Relaxed structures: Sc3SiS2

Biaxial strain was applied to Sc3SiS2 in the (001) plane. Positive strain is tensile. Indices refer to the conventional cell of the ordered crystal (Immm). On the cubic axes of the simpler crystal in which S and Si aren't told apart, (001) is of the type {110}. The atoms and the rest of the lattice relaxed, so that the only stress is the imposed one.

Sc3SiS2 (Immm), relaxed in r2SCAN+D3(BJ):
{"group": "Immm", "cell": {"a": 3.715, "b": 5.27, "c": 11.25}, "sites": [["S", "4j", 0, 0.5, 0.3328], ["Sc", "2a", 0, 0, 0], ["Sc", "4i", 0, 0, 0.3347], ["Si", "2d", 0, 0.5, 0]]}

Sc3SiS2 (Immm), -1% biaxial strain in the (001) plane, relaxed in r2SCAN:
{"group": "Immm", "cell": {"a": 3.702, "b": 5.248, "c": 11.389}, "sites": [["S", "4j", 0, 0.5, 0.3325], ["Sc", "2a", 0, 0, 0], ["Sc", "4i", 0, 0, 0.3351], ["Si", "2d", 0, 0.5, 0]]}

Sc3SiS2 (Immm), -1% biaxial strain in the (001) plane, relaxed in PBEsol:
{"group": "Immm", "cell": {"a": 3.65, "b": 5.185, "c": 11.238}, "sites": [["S", "4j", 0, 0.5, 0.3334], ["Sc", "2a", 0, 0, 0], ["Sc", "4i", 0, 0, 0.3322], ["Si", "2d", 0, 0.5, 0]]}

Sc3SiS2 (Immm), -1% biaxial strain in the (001) plane, relaxed in r2SCAN+D3(BJ):
{"group": "Immm", "cell": {"a": 3.678, "b": 5.217, "c": 11.319}, "sites": [["S", "4j", 0, 0.5, 0.3327], ["Sc", "2a", 0, 0, 0], ["Sc", "4i", 0, 0, 0.3346], ["Si", "2d", 0, 0.5, 0]]}

Sc3SiS2 (Immm), -1% biaxial strain in the (001) plane, relaxed in HSE06:
{"group": "Immm", "cell": {"a": 3.698, "b": 5.231, "c": 11.342}, "sites": [["S", "4j", 0, 0.5, 0.3324], ["Sc", "2a", 0, 0, 0], ["Sc", "4i", 0, 0, 0.3355], ["Si", "2d", 0, 0.5, 0]]}

Sc3SiS2 (Immm), -0.5% biaxial strain in the (001) plane, relaxed in r2SCAN:
{"group": "Immm", "cell": {"a": 3.721, "b": 5.274, "c": 11.354}, "sites": [["S", "4j", 0, 0.5, 0.3326], ["Sc", "2a", 0, 0, 0], ["Sc", "4i", 0, 0, 0.3352], ["Si", "2d", 0, 0.5, 0]]}

Sc3SiS2 (Immm), -0.5% biaxial strain in the (001) plane, relaxed in PBEsol:
{"group": "Immm", "cell": {"a": 3.668, "b": 5.212, "c": 11.201}, "sites": [["S", "4j", 0, 0.5, 0.3335], ["Sc", "2a", 0, 0, 0], ["Sc", "4i", 0, 0, 0.3323], ["Si", "2d", 0, 0.5, 0]]}

Sc3SiS2 (Immm), -0.5% biaxial strain in the (001) plane, relaxed in r2SCAN+D3(BJ):
{"group": "Immm", "cell": {"a": 3.696, "b": 5.244, "c": 11.284}, "sites": [["S", "4j", 0, 0.5, 0.3327], ["Sc", "2a", 0, 0, 0], ["Sc", "4i", 0, 0, 0.3347], ["Si", "2d", 0, 0.5, 0]]}

Sc3SiS2 (Immm), -0.5% biaxial strain in the (001) plane, relaxed in HSE06:
{"group": "Immm", "cell": {"a": 3.716, "b": 5.258, "c": 11.307}, "sites": [["S", "4j", 0, 0.5, 0.3325], ["Sc", "2a", 0, 0, 0], ["Sc", "4i", 0, 0, 0.3355], ["Si", "2d", 0, 0.5, 0]]}

Sc3SiS2 (Immm), +0.5% biaxial strain in the (001) plane, relaxed in r2SCAN:
{"group": "Immm", "cell": {"a": 3.758, "b": 5.327, "c": 11.287}, "sites": [["S", "4j", 0, 0.5, 0.3327], ["Sc", "2a", 0, 0, 0], ["Sc", "4i", 0, 0, 0.3352], ["Si", "2d", 0, 0.5, 0]]}

Sc3SiS2 (Immm), +0.5% biaxial strain in the (001) plane, relaxed in PBEsol:
{"group": "Immm", "cell": {"a": 3.705, "b": 5.264, "c": 11.129}, "sites": [["S", "4j", 0, 0.5, 0.3335], ["Sc", "2a", 0, 0, 0], ["Sc", "4i", 0, 0, 0.3323], ["Si", "2d", 0, 0.5, 0]]}

Sc3SiS2 (Immm), +0.5% biaxial strain in the (001) plane, relaxed in r2SCAN+D3(BJ):
{"group": "Immm", "cell": {"a": 3.733, "b": 5.296, "c": 11.217}, "sites": [["S", "4j", 0, 0.5, 0.3329], ["Sc", "2a", 0, 0, 0], ["Sc", "4i", 0, 0, 0.3347], ["Si", "2d", 0, 0.5, 0]]}

Sc3SiS2 (Immm), +0.5% biaxial strain in the (001) plane, relaxed in HSE06:
{"group": "Immm", "cell": {"a": 3.754, "b": 5.31, "c": 11.239}, "sites": [["S", "4j", 0, 0.5, 0.3326], ["Sc", "2a", 0, 0, 0], ["Sc", "4i", 0, 0, 0.3355], ["Si", "2d", 0, 0.5, 0]]}

Sc3SiS2 (Immm), +1% biaxial strain in the (001) plane, relaxed in r2SCAN:
{"group": "Immm", "cell": {"a": 3.777, "b": 5.354, "c": 11.254}, "sites": [["S", "4j", 0, 0.5, 0.3328], ["Sc", "2a", 0, 0, 0], ["Sc", "4i", 0, 0, 0.3352], ["Si", "2d", 0, 0.5, 0]]}

Sc3SiS2 (Immm), +1% biaxial strain in the (001) plane, relaxed in PBEsol:
{"group": "Immm", "cell": {"a": 3.723, "b": 5.29, "c": 11.094}, "sites": [["S", "4j", 0, 0.5, 0.3336], ["Sc", "2a", 0, 0, 0], ["Sc", "4i", 0, 0, 0.3324], ["Si", "2d", 0, 0.5, 0]]}

Sc3SiS2 (Immm), +1% biaxial strain in the (001) plane, relaxed in r2SCAN+D3(BJ):
{"group": "Immm", "cell": {"a": 3.752, "b": 5.323, "c": 11.185}, "sites": [["S", "4j", 0, 0.5, 0.3329], ["Sc", "2a", 0, 0, 0], ["Sc", "4i", 0, 0, 0.3347], ["Si", "2d", 0, 0.5, 0]]}

Sc3SiS2 (Immm), +1% biaxial strain in the (001) plane, relaxed in HSE06:
{"group": "Immm", "cell": {"a": 3.772, "b": 5.337, "c": 11.206}, "sites": [["S", "4j", 0, 0.5, 0.3327], ["Sc", "2a", 0, 0, 0], ["Sc", "4i", 0, 0, 0.3355], ["Si", "2d", 0, 0.5, 0]]}

Sc3SiS2 (Immm), +1% biaxial strain in the (001) plane, other dimensions held, relaxed in r2SCAN:
{"group": "Immm", "cell": {"a": 3.777, "b": 5.354, "c": 11.32}, "sites": [["S", "4j", 0, 0.5, 0.3327], ["Sc", "2a", 0, 0, 0], ["Sc", "4i", 0, 0, 0.3355], ["Si", "2d", 0, 0.5, 0]]}

Sc3SiS2 (Immm), +1% biaxial strain in the (001) plane, other dimensions held, relaxed in PBEsol:
{"group": "Immm", "cell": {"a": 3.723, "b": 5.29, "c": 11.165}, "sites": [["S", "4j", 0, 0.5, 0.3335], ["Sc", "2a", 0, 0, 0], ["Sc", "4i", 0, 0, 0.3326], ["Si", "2d", 0, 0.5, 0]]}

Sc3SiS2 (Immm), +1% biaxial strain in the (001) plane, other dimensions held, relaxed in r2SCAN+D3(BJ):
{"group": "Immm", "cell": {"a": 3.752, "b": 5.323, "c": 11.251}, "sites": [["S", "4j", 0, 0.5, 0.3328], ["Sc", "2a", 0, 0, 0], ["Sc", "4i", 0, 0, 0.335], ["Si", "2d", 0, 0.5, 0]]}

Sc3SiS2 (Immm), +1% biaxial strain in the (001) plane, other dimensions held, relaxed in HSE06:
{"group": "Immm", "cell": {"a": 3.772, "b": 5.337, "c": 11.273}, "sites": [["S", "4j", 0, 0.5, 0.3326], ["Sc", "2a", 0, 0, 0], ["Sc", "4i", 0, 0, 0.3358], ["Si", "2d", 0, 0.5, 0]]}
